Relaxed crystal structures

GdIn17As6Se36 (P1), relaxed in r2SCAN+rVV10:
{"group": "P1", "cell": {"a": 12.18, "b": 11.447, "c": 12.81, "alpha": 108.31, "beta": 92.27, "gamma": 102.42}, "sites": [["Gd", "1a", 0.4492, 0.648, 0.6391], ["In", "1a", 0.0138, 0.1712, 0.1179], ["In", "1a", 0.3485, 0.1736, 0.1188], ["In", "1a", 0.6817, 0.1719, 0.1175], ["In", "1a", 0.3177, 0.8289, 0.8819], ["In", "1a", 0.6519, 0.828, 0.8823], ["In", "1a", 0.9849, 0.8285, 0.8808], ["In", "1a", 0.0787, 0.6769, 0.2774], ["In", "1a", 0.4108, 0.6761, 0.2733], ["In", "1a", 0.7449, 0.6765, 0.2782], ["In", "1a", 0.257, 0.3274, 0.7247], ["In", "1a", 0.5893, 0.3225, 0.7241], ["In", "1a", 0.9223, 0.3264, 0.7251], ["In", "1a", 0.112, 0.6422, 0.6409], ["In", "1a", 0.7834, 0.6409, 0.6422], ["In", "1a", 0.2158, 0.3551, 0.3568], ["In", "1a", 0.5523, 0.3554, 0.357], ["In", "1a", 0.8845, 0.358, 0.3573], ["As", "1a", 0.0432, 0.093, 0.7665], ["As", "1a", 0.3732, 0.09, 0.7652], ["As", "1a", 0.7123, 0.0922, 0.7671], ["As", "1a", 0.2909, 0.911, 0.2347], ["As", "1a", 0.6252, 0.9085, 0.233], ["As", "1a", 0.9574, 0.9079, 0.2331], ["Se", "1a", 0.0136, 0.1899, 0.3373], ["Se", "1a", 0.3488, 0.1915, 0.3395], ["Se", "1a", 0.6827, 0.1901, 0.3374], ["Se", "1a", 0.3101, 0.8176, 0.6616], ["Se", "1a", 0.6629, 0.8179, 0.6649], ["Se", "1a", 0.9837, 0.8088, 0.6605], ["Se", "1a", 0.0884, 0.5444, 0.4043], ["Se", "1a", 0.4201, 0.5404, 0.397], ["Se", "1a", 0.7544, 0.5445, 0.4054], ["Se", "1a", 0.2365, 0.4513, 0.5931], ["Se", "1a", 0.58, 0.4514, 0.5942], ["Se", "1a", 0.9102, 0.4543, 0.5947], ["Se", "1a", 0.085, 0.949, 0.0935], ["Se", "1a", 0.418, 0.9526, 0.0945], ["Se", "1a", 0.7532, 0.9505, 0.0941], ["Se", "1a", 0.2476, 0.0505, 0.9067], ["Se", "1a", 0.5822, 0.0491, 0.9058], ["Se", "1a", 0.9155, 0.0502, 0.9063], ["Se", "1a", 0.0976, 0.3366, 0.8594], ["Se", "1a", 0.4311, 0.3371, 0.859], ["Se", "1a", 0.7647, 0.3395, 0.8601], ["Se", "1a", 0.2352, 0.6657, 0.1404], ["Se", "1a", 0.5714, 0.6638, 0.1413], ["Se", "1a", 0.9028, 0.6636, 0.1425], ["Se", "1a", 0.0885, 0.9128, 0.3812], ["Se", "1a", 0.4219, 0.9116, 0.3809], ["Se", "1a", 0.7554, 0.9128, 0.3813], ["Se", "1a", 0.2436, 0.0912, 0.6191], ["Se", "1a", 0.5804, 0.0871, 0.6195], ["Se", "1a", 0.9108, 0.0899, 0.6205], ["Se", "1a", 0.1218, 0.6666, 0.8583], ["Se", "1a", 0.455, 0.669, 0.8666], ["Se", "1a", 0.7886, 0.6668, 0.8599], ["Se", "1a", 0.2098, 0.3326, 0.14], ["Se", "1a", 0.5452, 0.3337, 0.1403], ["Se", "1a", 0.8777, 0.3341, 0.1401]]}

EuIn16HfAs6Se36 (P1), relaxed in r2SCAN+rVV10:
{"group": "P1", "cell": {"a": 12.22, "b": 11.482, "c": 12.719, "alpha": 108.37, "beta": 92.13, "gamma": 101.84}, "sites": [["Eu", "1a", 0.454, 0.6451, 0.6315], ["Hf", "1a", 0.5471, 0.3528, 0.3637], ["In", "1a", 0.0116, 0.1673, 0.1214], ["In", "1a", 0.3499, 0.1734, 0.1192], ["In", "1a", 0.6815, 0.1711, 0.1166], ["In", "1a", 0.3189, 0.8291, 0.878], ["In", "1a", 0.6496, 0.8287, 0.8813], ["In", "1a", 0.9849, 0.8304, 0.8799], ["In", "1a", 0.0805, 0.675, 0.2751], ["In", "1a", 0.413, 0.6679, 0.2636], ["In", "1a", 0.7463, 0.6724, 0.2747], ["In", "1a", 0.2577, 0.3292, 0.7258], ["In", "1a", 0.5868, 0.3168, 0.7226], ["In", "1a", 0.921, 0.3311, 0.728], ["In", "1a", 0.1149, 0.6495, 0.6381], ["In", "1a", 0.7882, 0.6479, 0.6442], ["In", "1a", 0.2111, 0.3487, 0.3657], ["In", "1a", 0.8826, 0.3588, 0.3635], ["As", "1a", 0.0434, 0.097, 0.7671], ["As", "1a", 0.368, 0.0822, 0.7588], ["As", "1a", 0.7143, 0.0919, 0.7667], ["As", "1a", 0.2917, 0.9073, 0.2363], ["As", "1a", 0.6252, 0.9032, 0.2308], ["As", "1a", 0.9566, 0.9036, 0.2321], ["Se", "1a", 0.0088, 0.1862, 0.3415], ["Se", "1a", 0.3573, 0.1948, 0.3528], ["Se", "1a", 0.6758, 0.1918, 0.3411], ["Se", "1a", 0.3102, 0.8236, 0.6593], ["Se", "1a", 0.671, 0.8259, 0.6685], ["Se", "1a", 0.9843, 0.8122, 0.6573], ["Se", "1a", 0.0873, 0.5427, 0.4022], ["Se", "1a", 0.4205, 0.5286, 0.3844], ["Se", "1a", 0.7457, 0.5415, 0.4042], ["Se", "1a", 0.2336, 0.4531, 0.5938], ["Se", "1a", 0.5905, 0.4475, 0.5899], ["Se", "1a", 0.9128, 0.4598, 0.5963], ["Se", "1a", 0.0852, 0.9471, 0.0946], ["Se", "1a", 0.4157, 0.9573, 0.0968], ["Se", "1a", 0.7531, 0.952, 0.0945], ["Se", "1a", 0.2471, 0.0512, 0.9058], ["Se", "1a", 0.5811, 0.0533, 0.9065], ["Se", "1a", 0.9167, 0.0528, 0.9083], ["Se", "1a", 0.0966, 0.3378, 0.861], ["Se", "1a", 0.4307, 0.3378, 0.8582], ["Se", "1a", 0.7625, 0.3422, 0.8614], ["Se", "1a", 0.2369, 0.6676, 0.1356], ["Se", "1a", 0.5767, 0.6632, 0.1344], ["Se", "1a", 0.9052, 0.6609, 0.1394], ["Se", "1a", 0.0848, 0.908, 0.3819], ["Se", "1a", 0.4206, 0.8998, 0.3803], ["Se", "1a", 0.753, 0.907, 0.3805], ["Se", "1a", 0.2394, 0.0932, 0.6166], ["Se", "1a", 0.5836, 0.0843, 0.6167], ["Se", "1a", 0.91, 0.0952, 0.6218], ["Se", "1a", 0.1232, 0.6701, 0.8561], ["Se", "1a", 0.4563, 0.6758, 0.8732], ["Se", "1a", 0.7911, 0.6701, 0.8616], ["Se", "1a", 0.2082, 0.3257, 0.1472], ["Se", "1a", 0.5456, 0.3366, 0.149], ["Se", "1a", 0.8752, 0.3326, 0.145]]}

In17CmAs6Se36 (P1), relaxed in r2SCAN+rVV10:
{"group": "P1", "cell": {"a": 12.188, "b": 11.453, "c": 12.815, "alpha": 108.25, "beta": 92.29, "gamma": 102.44}, "sites": [["Cm", "1a", 0.4494, 0.6491, 0.6386], ["In", "1a", 0.0135, 0.171, 0.1178], ["In", "1a", 0.3484, 0.174, 0.1189], ["In", "1a", 0.6818, 0.1719, 0.1173], ["In", "1a", 0.3175, 0.8293, 0.8824], ["In", "1a", 0.6526, 0.8282, 0.8828], ["In", "1a", 0.9849, 0.8283, 0.8809], ["In", "1a", 0.0788, 0.6769, 0.2774], ["In", "1a", 0.4108, 0.6761, 0.2725], ["In", "1a", 0.745, 0.6765, 0.2783], ["In", "1a", 0.2569, 0.3277, 0.7248], ["In", "1a", 0.5894, 0.322, 0.7241], ["In", "1a", 0.9224, 0.3265, 0.7253], ["In", "1a", 0.1116, 0.6419, 0.6411], ["In", "1a", 0.7836, 0.6403, 0.6425], ["In", "1a", 0.2154, 0.3548, 0.3563], ["In", "1a", 0.5525, 0.3551, 0.3566], ["In", "1a", 0.8844, 0.3581, 0.357], ["As", "1a", 0.043, 0.0931, 0.7667], ["As", "1a", 0.3728, 0.0905, 0.7655], ["As", "1a", 0.7125, 0.0924, 0.7675], ["As", "1a", 0.2911, 0.9113, 0.2347], ["As", "1a", 0.6257, 0.9085, 0.2329], ["As", "1a", 0.9578, 0.9077, 0.2331], ["Se", "1a", 0.0134, 0.1898, 0.337], ["Se", "1a", 0.3488, 0.1917, 0.3395], ["Se", "1a", 0.6828, 0.19, 0.337], ["Se", "1a", 0.3087, 0.8191, 0.6623], ["Se", "1a", 0.6653, 0.8193, 0.666], ["Se", "1a", 0.9836, 0.8084, 0.6606], ["Se", "1a", 0.0883, 0.5445, 0.4043], ["Se", "1a", 0.4198, 0.5392, 0.395], ["Se", "1a", 0.7544, 0.5444, 0.4053], ["Se", "1a", 0.2347, 0.4504, 0.5925], ["Se", "1a", 0.5807, 0.4505, 0.5937], ["Se", "1a", 0.9101, 0.4541, 0.5946], ["Se", "1a", 0.085, 0.949, 0.0935], ["Se", "1a", 0.4179, 0.9532, 0.0948], ["Se", "1a", 0.7537, 0.9508, 0.0942], ["Se", "1a", 0.2475, 0.0509, 0.9071], ["Se", "1a", 0.5824, 0.049, 0.9059], ["Se", "1a", 0.9155, 0.0499, 0.9064], ["Se", "1a", 0.0976, 0.3364, 0.8594], ["Se", "1a", 0.4312, 0.3375, 0.8589], ["Se", "1a", 0.7648, 0.3396, 0.8602], ["Se", "1a", 0.2351, 0.6663, 0.1402], ["Se", "1a", 0.5719, 0.6641, 0.1412], ["Se", "1a", 0.9029, 0.6637, 0.1427], ["Se", "1a", 0.0887, 0.9126, 0.3811], ["Se", "1a", 0.4221, 0.9113, 0.3806], ["Se", "1a", 0.7555, 0.9127, 0.3811], ["Se", "1a", 0.2434, 0.0917, 0.6196], ["Se", "1a", 0.5804, 0.0867, 0.62], ["Se", "1a", 0.9108, 0.0903, 0.6208], ["Se", "1a", 0.1219, 0.6666, 0.8586], ["Se", "1a", 0.4552, 0.6701, 0.868], ["Se", "1a", 0.7886, 0.6666, 0.8602], ["Se", "1a", 0.2094, 0.3323, 0.1398], ["Se", "1a", 0.5453, 0.3335, 0.14], ["Se", "1a", 0.8777, 0.334, 0.14]]}

GdIn17As6Se36 (P1), relaxed in r2SCAN+rVV10:
{"group": "P1", "cell": {"a": 12.094, "b": 11.402, "c": 12.962, "alpha": 108.41, "beta": 92.4, "gamma": 102.87}, "sites": [["Gd", "1a", 0.3318, 0.1586, 0.1202], ["In", "1a", 0.0096, 0.1758, 0.1176], ["In", "1a", 0.6767, 0.1725, 0.1185], ["In", "1a", 0.3224, 0.8231, 0.8808], ["In", "1a", 0.6561, 0.8282, 0.8816], ["In", "1a", 0.9943, 0.8338, 0.8804], ["In", "1a", 0.0778, 0.6771, 0.2794], ["In", "1a", 0.414, 0.6756, 0.2781], ["In", "1a", 0.7462, 0.671, 0.2734], ["In", "1a", 0.2561, 0.3212, 0.7203], ["In", "1a", 0.5875, 0.3225, 0.7234], ["In", "1a", 0.9213, 0.3251, 0.7238], ["In", "1a", 0.1153, 0.6392, 0.6452], ["In", "1a", 0.4513, 0.6377, 0.6437], ["In", "1a", 0.7846, 0.6405, 0.6475], ["In", "1a", 0.2178, 0.3598, 0.3561], ["In", "1a", 0.549, 0.3583, 0.3552], ["In", "1a", 0.8825, 0.3625, 0.3545], ["As", "1a", 0.0406, 0.0903, 0.7647], ["As", "1a", 0.3718, 0.0826, 0.7623], ["As", "1a", 0.7078, 0.0892, 0.7668], ["As", "1a", 0.2946, 0.9036, 0.2302], ["As", "1a", 0.6295, 0.9101, 0.2331], ["As", "1a", 0.9598, 0.9148, 0.237], ["Se", "1a", 0.0123, 0.1925, 0.335], ["Se", "1a", 0.3483, 0.1948, 0.3514], ["Se", "1a", 0.681, 0.192, 0.3365], ["Se", "1a", 0.3206, 0.8055, 0.663], ["Se", "1a", 0.6541, 0.8083, 0.6638], ["Se", "1a", 0.9864, 0.8078, 0.6613], ["Se", "1a", 0.0882, 0.5477, 0.4077], ["Se", "1a", 0.4229, 0.5471, 0.407], ["Se", "1a", 0.7543, 0.5477, 0.4068], ["Se", "1a", 0.2439, 0.4525, 0.5941], ["Se", "1a", 0.5807, 0.4529, 0.5953], ["Se", "1a", 0.9107, 0.4523, 0.5941], ["Se", "1a", 0.0919, 0.9589, 0.0938], ["Se", "1a", 0.4264, 0.937, 0.0927], ["Se", "1a", 0.7543, 0.9535, 0.0938], ["Se", "1a", 0.2378, 0.0352, 0.8947], ["Se", "1a", 0.5793, 0.0472, 0.9063], ["Se", "1a", 0.9142, 0.05, 0.9052], ["Se", "1a", 0.0986, 0.3363, 0.8556], ["Se", "1a", 0.4292, 0.3321, 0.8565], ["Se", "1a", 0.7637, 0.3365, 0.8581], ["Se", "1a", 0.2356, 0.6594, 0.1448], ["Se", "1a", 0.5704, 0.6634, 0.1421], ["Se", "1a", 0.9056, 0.6655, 0.1417], ["Se", "1a", 0.0916, 0.9164, 0.3807], ["Se", "1a", 0.4263, 0.914, 0.379], ["Se", "1a", 0.7679, 0.9133, 0.3749], ["Se", "1a", 0.2412, 0.0822, 0.6175], ["Se", "1a", 0.5747, 0.0839, 0.6209], ["Se", "1a", 0.9058, 0.0859, 0.621], ["Se", "1a", 0.1223, 0.6636, 0.8608], ["Se", "1a", 0.4586, 0.6616, 0.8581], ["Se", "1a", 0.795, 0.6698, 0.8631], ["Se", "1a", 0.205, 0.3445, 0.1429], ["Se", "1a", 0.5418, 0.3348, 0.1413], ["Se", "1a", 0.8741, 0.3368, 0.139]]}

GdIn17As6TeSe35 (P1), relaxed in r2SCAN+rVV10:
{"group": "P1", "cell": {"a": 12.113, "b": 11.417, "c": 13.013, "alpha": 108.26, "beta": 92.57, "gamma": 102.87}, "sites": [["Gd", "1a", 0.3168, 0.144, 0.1268], ["Te", "1a", 0.5366, 0.3399, 0.129], ["In", "1a", 0.009, 0.1757, 0.1182], ["In", "1a", 0.6788, 0.1697, 0.1169], ["In", "1a", 0.3237, 0.8235, 0.8798], ["In", "1a", 0.657, 0.8263, 0.8794], ["In", "1a", 0.9949, 0.8344, 0.8784], ["In", "1a", 0.076, 0.6777, 0.2804], ["In", "1a", 0.4141, 0.6778, 0.2814], ["In", "1a", 0.7453, 0.6721, 0.2758], ["In", "1a", 0.2541, 0.3184, 0.7164], ["In", "1a", 0.5875, 0.3188, 0.7191], ["In", "1a", 0.9211, 0.3244, 0.7237], ["In", "1a", 0.1151, 0.6394, 0.6461], ["In", "1a", 0.451, 0.6378, 0.6436], ["In", "1a", 0.7852, 0.6395, 0.6468], ["In", "1a", 0.2173, 0.3603, 0.3579], ["In", "1a", 0.5475, 0.3587, 0.3553], ["In", "1a", 0.8822, 0.3632, 0.3535], ["As", "1a", 0.0414, 0.091, 0.7656], ["As", "1a", 0.3719, 0.0837, 0.7638], ["As", "1a", 0.7078, 0.0847, 0.7635], ["As", "1a", 0.2953, 0.9012, 0.229], ["As", "1a", 0.6307, 0.9136, 0.2348], ["As", "1a", 0.9571, 0.9165, 0.2412], ["Se", "1a", 0.0115, 0.1924, 0.3353], ["Se", "1a", 0.3483, 0.197, 0.3584], ["Se", "1a", 0.6816, 0.1941, 0.3367], ["Se", "1a", 0.3201, 0.8048, 0.6628], ["Se", "1a", 0.6542, 0.8058, 0.6611], ["Se", "1a", 0.9865, 0.8076, 0.6608], ["Se", "1a", 0.087, 0.5476, 0.4078], ["Se", "1a", 0.4217, 0.5484, 0.4089], ["Se", "1a", 0.7545, 0.5483, 0.4078], ["Se", "1a", 0.2429, 0.4529, 0.5936], ["Se", "1a", 0.5813, 0.4529, 0.5945], ["Se", "1a", 0.9113, 0.4522, 0.5945], ["Se", "1a", 0.0871, 0.9562, 0.093], ["Se", "1a", 0.4278, 0.9345, 0.0927], ["Se", "1a", 0.7536, 0.9524, 0.0946], ["Se", "1a", 0.2396, 0.0357, 0.8958], ["Se", "1a", 0.582, 0.0417, 0.9029], ["Se", "1a", 0.9149, 0.0504, 0.905], ["Se", "1a", 0.0998, 0.3361, 0.8542], ["Se", "1a", 0.429, 0.3321, 0.8511], ["Se", "1a", 0.7623, 0.3325, 0.8553], ["Se", "1a", 0.2349, 0.6591, 0.1472], ["Se", "1a", 0.57, 0.6684, 0.1461], ["Se", "1a", 0.9034, 0.6669, 0.1442], ["Se", "1a", 0.0924, 0.9171, 0.381], ["Se", "1a", 0.4253, 0.9158, 0.3795], ["Se", "1a", 0.7706, 0.9155, 0.3754], ["Se", "1a", 0.2397, 0.0792, 0.6187], ["Se", "1a", 0.5742, 0.0804, 0.6189], ["Se", "1a", 0.9079, 0.0863, 0.621], ["Se", "1a", 0.1232, 0.6651, 0.8612], ["Se", "1a", 0.4589, 0.661, 0.857], ["Se", "1a", 0.796, 0.6704, 0.8624], ["Se", "1a", 0.2057, 0.3422, 0.1449], ["Se", "1a", 0.8754, 0.336, 0.1384]]}

GdIn16CrAs6Se36 (P1), relaxed in r2SCAN+rVV10:
{"group": "P1", "cell": {"a": 12.14, "b": 11.406, "c": 12.751, "alpha": 108.65, "beta": 92.2, "gamma": 102.16}, "sites": [["Gd", "1a", 0.4547, 0.6504, 0.6381], ["Cr", "1a", 0.7817, 0.6331, 0.6377], ["In", "1a", 0.0135, 0.1703, 0.1204], ["In", "1a", 0.3495, 0.1748, 0.1201], ["In", "1a", 0.6811, 0.1688, 0.1176], ["In", "1a", 0.3183, 0.83, 0.8805], ["In", "1a", 0.6538, 0.8242, 0.8795], ["In", "1a", 0.9815, 0.8273, 0.8765], ["In", "1a", 0.078, 0.6752, 0.2755], ["In", "1a", 0.4093, 0.6735, 0.2709], ["In", "1a", 0.7456, 0.6773, 0.2846], ["In", "1a", 0.2579, 0.3293, 0.725], ["In", "1a", 0.5908, 0.326, 0.727], ["In", "1a", 0.9225, 0.3333, 0.7275], ["In", "1a", 0.1097, 0.6489, 0.6376], ["In", "1a", 0.2154, 0.3535, 0.3613], ["In", "1a", 0.5536, 0.3575, 0.3597], ["In", "1a", 0.8825, 0.3582, 0.3615], ["As", "1a", 0.0421, 0.0938, 0.7649], ["As", "1a", 0.3743, 0.09, 0.7643], ["As", "1a", 0.7144, 0.0923, 0.7662], ["As", "1a", 0.2902, 0.9123, 0.2354], ["As", "1a", 0.6239, 0.9054, 0.232], ["As", "1a", 0.9556, 0.9076, 0.2342], ["Se", "1a", 0.0124, 0.1896, 0.3416], ["Se", "1a", 0.3508, 0.1916, 0.3428], ["Se", "1a", 0.6814, 0.1882, 0.3383], ["Se", "1a", 0.3114, 0.8196, 0.6594], ["Se", "1a", 0.674, 0.8071, 0.6617], ["Se", "1a", 0.9669, 0.8, 0.6545], ["Se", "1a", 0.0877, 0.5439, 0.404], ["Se", "1a", 0.4195, 0.5399, 0.3965], ["Se", "1a", 0.7558, 0.5491, 0.4158], ["Se", "1a", 0.238, 0.4558, 0.5952], ["Se", "1a", 0.592, 0.4598, 0.5989], ["Se", "1a", 0.9033, 0.4631, 0.599], ["Se", "1a", 0.0824, 0.9467, 0.0927], ["Se", "1a", 0.418, 0.953, 0.0945], ["Se", "1a", 0.7539, 0.9459, 0.0924], ["Se", "1a", 0.2476, 0.0521, 0.9065], ["Se", "1a", 0.5829, 0.0462, 0.9038], ["Se", "1a", 0.9154, 0.0519, 0.9065], ["Se", "1a", 0.0975, 0.3366, 0.8604], ["Se", "1a", 0.4314, 0.3397, 0.861], ["Se", "1a", 0.7648, 0.3368, 0.8637], ["Se", "1a", 0.2344, 0.6649, 0.1374], ["Se", "1a", 0.5734, 0.6601, 0.1419], ["Se", "1a", 0.8997, 0.6617, 0.1429], ["Se", "1a", 0.0878, 0.9119, 0.3822], ["Se", "1a", 0.4216, 0.9103, 0.3808], ["Se", "1a", 0.7539, 0.915, 0.3833], ["Se", "1a", 0.2453, 0.0924, 0.6176], ["Se", "1a", 0.5817, 0.0889, 0.619], ["Se", "1a", 0.9116, 0.0959, 0.6192], ["Se", "1a", 0.1218, 0.6684, 0.855], ["Se", "1a", 0.4552, 0.6687, 0.8656], ["Se", "1a", 0.7884, 0.6589, 0.8435], ["Se", "1a", 0.2091, 0.3326, 0.1434], ["Se", "1a", 0.5469, 0.3344, 0.1415], ["Se", "1a", 0.8765, 0.3336, 0.1433]]}

GdIn16VAs6Se36 (P1), relaxed in r2SCAN+rVV10:
{"group": "P1", "cell": {"a": 12.126, "b": 11.404, "c": 12.802, "alpha": 108.65, "beta": 92.2, "gamma": 102.14}, "sites": [["Gd", "1a", 0.4561, 0.6481, 0.6384], ["V", "1a", 0.778, 0.6352, 0.6387], ["In", "1a", 0.0123, 0.1693, 0.1199], ["In", "1a", 0.3483, 0.1735, 0.1191], ["In", "1a", 0.6809, 0.1697, 0.1184], ["In", "1a", 0.3191, 0.8293, 0.8808], ["In", "1a", 0.6553, 0.8253, 0.8821], ["In", "1a", 0.9811, 0.8251, 0.8765], ["In", "1a", 0.0793, 0.6764, 0.2775], ["In", "1a", 0.4109, 0.6753, 0.2718], ["In", "1a", 0.7458, 0.6772, 0.283], ["In", "1a", 0.2566, 0.3274, 0.7246], ["In", "1a", 0.5896, 0.3272, 0.7292], ["In", "1a", 0.9217, 0.3297, 0.7241], ["In", "1a", 0.1124, 0.6465, 0.639], ["In", "1a", 0.2145, 0.3538, 0.3589], ["In", "1a", 0.5529, 0.3591, 0.3559], ["In", "1a", 0.8818, 0.3592, 0.3614], ["As", "1a", 0.0418, 0.0921, 0.7653], ["As", "1a", 0.3742, 0.0893, 0.7649], ["As", "1a", 0.713, 0.0942, 0.7682], ["As", "1a", 0.2905, 0.9125, 0.2354], ["As", "1a", 0.6248, 0.9076, 0.2333], ["As", "1a", 0.9567, 0.9076, 0.2338], ["Se", "1a", 0.0123, 0.1903, 0.341], ["Se", "1a", 0.3509, 0.1929, 0.3415], ["Se", "1a", 0.6804, 0.1897, 0.3385], ["Se", "1a", 0.3138, 0.8183, 0.6601], ["Se", "1a", 0.6747, 0.8074, 0.662], ["Se", "1a", 0.97, 0.7988, 0.6557], ["Se", "1a", 0.0878, 0.5447, 0.4054], ["Se", "1a", 0.4188, 0.541, 0.3969], ["Se", "1a", 0.7539, 0.5494, 0.414], ["Se", "1a", 0.2407, 0.4541, 0.5944], ["Se", "1a", 0.5939, 0.4563, 0.5974], ["Se", "1a", 0.9039, 0.462, 0.5985], ["Se", "1a", 0.0828, 0.9465, 0.0924], ["Se", "1a", 0.4183, 0.9525, 0.0945], ["Se", "1a", 0.7546, 0.9488, 0.0945], ["Se", "1a", 0.2471, 0.0503, 0.9062], ["Se", "1a", 0.5828, 0.0462, 0.9046], ["Se", "1a", 0.9146, 0.0507, 0.9062], ["Se", "1a", 0.0961, 0.3356, 0.8589], ["Se", "1a", 0.4297, 0.3392, 0.8616], ["Se", "1a", 0.7652, 0.3364, 0.8631], ["Se", "1a", 0.2351, 0.6655, 0.1391], ["Se", "1a", 0.5736, 0.662, 0.1419], ["Se", "1a", 0.9017, 0.6621, 0.1438], ["Se", "1a", 0.0893, 0.9136, 0.3818], ["Se", "1a", 0.4221, 0.912, 0.381], ["Se", "1a", 0.7547, 0.9152, 0.383], ["Se", "1a", 0.245, 0.0905, 0.6184], ["Se", "1a", 0.5808, 0.09, 0.621], ["Se", "1a", 0.9113, 0.0919, 0.619], ["Se", "1a", 0.1228, 0.6668, 0.8553], ["Se", "1a", 0.4565, 0.6684, 0.8654], ["Se", "1a", 0.7875, 0.6598, 0.8477], ["Se", "1a", 0.208, 0.3318, 0.1417], ["Se", "1a", 0.5453, 0.3335, 0.1386], ["Se", "1a", 0.8765, 0.3339, 0.1434]]}

MnIn16GeAs6Se36 (P1), relaxed in r2SCAN+rVV10:
{"group": "P1", "cell": {"a": 12.075, "b": 11.295, "c": 12.752, "alpha": 107.87, "beta": 92.6, "gamma": 101.38}, "sites": [["Mn", "1a", 0.4504, 0.6453, 0.6501], ["Ge", "1a", 0.412, 0.6809, 0.278], ["In", "1a", 0.0155, 0.1716, 0.1184], ["In", "1a", 0.3491, 0.1722, 0.1178], ["In", "1a", 0.6821, 0.1728, 0.1161], ["In", "1a", 0.3208, 0.8236, 0.8792], ["In", "1a", 0.6462, 0.8234, 0.8785], ["In", "1a", 0.9856, 0.8275, 0.8806], ["In", "1a", 0.0748, 0.6722, 0.2733], ["In", "1a", 0.7407, 0.675, 0.274], ["In", "1a", 0.258, 0.326, 0.7198], ["In", "1a", 0.588, 0.3261, 0.7211], ["In", "1a", 0.92, 0.3267, 0.7268], ["In", "1a", 0.1194, 0.6436, 0.644], ["In", "1a", 0.7814, 0.646, 0.6423], ["In", "1a", 0.2165, 0.3599, 0.3595], ["In", "1a", 0.5503, 0.3619, 0.3609], ["In", "1a", 0.8856, 0.3578, 0.3594], ["As", "1a", 0.0455, 0.0901, 0.7651], ["As", "1a", 0.375, 0.0807, 0.7595], ["As", "1a", 0.7092, 0.0814, 0.7592], ["As", "1a", 0.2914, 0.9095, 0.2341], ["As", "1a", 0.6273, 0.9262, 0.2446], ["As", "1a", 0.9565, 0.9124, 0.2359], ["Se", "1a", 0.0167, 0.1883, 0.3399], ["Se", "1a", 0.3509, 0.1921, 0.3416], ["Se", "1a", 0.683, 0.1896, 0.3405], ["Se", "1a", 0.3206, 0.8091, 0.6612], ["Se", "1a", 0.6458, 0.8105, 0.6603], ["Se", "1a", 0.9848, 0.8093, 0.6595], ["Se", "1a", 0.0859, 0.5441, 0.4044], ["Se", "1a", 0.4183, 0.5606, 0.3986], ["Se", "1a", 0.7535, 0.5441, 0.4037], ["Se", "1a", 0.2545, 0.4627, 0.5926], ["Se", "1a", 0.5749, 0.4632, 0.5942], ["Se", "1a", 0.9135, 0.4575, 0.5956], ["Se", "1a", 0.0869, 0.9472, 0.0953], ["Se", "1a", 0.4198, 0.9491, 0.0972], ["Se", "1a", 0.7491, 0.9475, 0.0962], ["Se", "1a", 0.2497, 0.0474, 0.9062], ["Se", "1a", 0.5809, 0.0491, 0.9054], ["Se", "1a", 0.9157, 0.0511, 0.9072], ["Se", "1a", 0.0997, 0.3362, 0.8568], ["Se", "1a", 0.4302, 0.3331, 0.8562], ["Se", "1a", 0.7613, 0.3357, 0.8586], ["Se", "1a", 0.2478, 0.6591, 0.1475], ["Se", "1a", 0.5544, 0.6672, 0.15], ["Se", "1a", 0.9, 0.6642, 0.138], ["Se", "1a", 0.089, 0.9087, 0.3814], ["Se", "1a", 0.42, 0.8953, 0.3831], ["Se", "1a", 0.7602, 0.9128, 0.3845], ["Se", "1a", 0.2404, 0.0856, 0.6166], ["Se", "1a", 0.5769, 0.0879, 0.6151], ["Se", "1a", 0.9099, 0.0887, 0.6202], ["Se", "1a", 0.1239, 0.6646, 0.8626], ["Se", "1a", 0.4553, 0.6612, 0.8613], ["Se", "1a", 0.7899, 0.6668, 0.8603], ["Se", "1a", 0.2098, 0.3344, 0.1412], ["Se", "1a", 0.5434, 0.3355, 0.1422], ["Se", "1a", 0.8767, 0.335, 0.1412]]}
